Relaxed crystal structures

Cu2MgO4 (I41/amd), relaxed in r2SCAN+U+rVV10:
{"group": "I4_1/amd", "origin": 2, "cell": {"a": 5.407, "c": 10.501}, "sites": [["Cu", "8c", 0, 0, 0], ["Mg", "4b", 0, 0.25, 0.375], ["O", "16h", 0, 0.0226, 0.7496]]}

CaCu2O4 (I41/amd), relaxed in r2SCAN+U+rVV10:
{"group": "I4_1/amd", "origin": 2, "cell": {"a": 5.405, "c": 12.035}, "sites": [["Cu", "8c", 0, 0, 0], ["Ca", "4b", 0, 0.25, 0.375], ["O", "16h", 0, 0.0247, 0.7645]]}

MgAu2O4 (I41/amd), relaxed in r2SCAN+U+rVV10:
{"group": "I4_1/amd", "origin": 2, "cell": {"a": 5.871, "c": 11.436}, "sites": [["Au", "8c", 0, 0, 0], ["Mg", "4b", 0, 0.25, 0.375], ["O", "16h", 0, 0.0278, 0.719]]}

Cu2ZnO4 (I41/amd), relaxed in r2SCAN+U+rVV10:
{"group": "I4_1/amd", "origin": 2, "cell": {"a": 5.399, "c": 10.253}, "sites": [["Cu", "8c", 0, 0, 0], ["Zn", "4b", 0, 0.25, 0.375], ["O", "16h", 0, 0.0205, 0.7511]]}

Ag2MgO4 (I41/amd), relaxed in r2SCAN+U+rVV10:
{"group": "I4_1/amd", "origin": 2, "cell": {"a": 5.83, "c": 10.822}, "sites": [["Ag", "8c", 0, 0, 0], ["Mg", "4b", 0, 0.25, 0.375], ["O", "16h", 0, 0.0169, 0.7369]]}

ZnAu2O4 (I41/amd), relaxed in r2SCAN+U+rVV10:
{"group": "I4_1/amd", "origin": 2, "cell": {"a": 5.855, "c": 11.27}, "sites": [["Au", "8c", 0, 0, 0], ["Zn", "4b", 0, 0.25, 0.375], ["O", "16h", 0, 0.0238, 0.7222]]}

ZnAu2O4 (I41/amd), relaxed in PBEsol:
{"group": "I4_1/amd", "origin": 2, "cell": {"a": 5.83, "c": 11.635}, "sites": [["Au", "8c", 0, 0, 0], ["Zn", "4b", 0, 0.25, 0.375], ["O", "16h", 0, 0.0238, 0.7209]]}
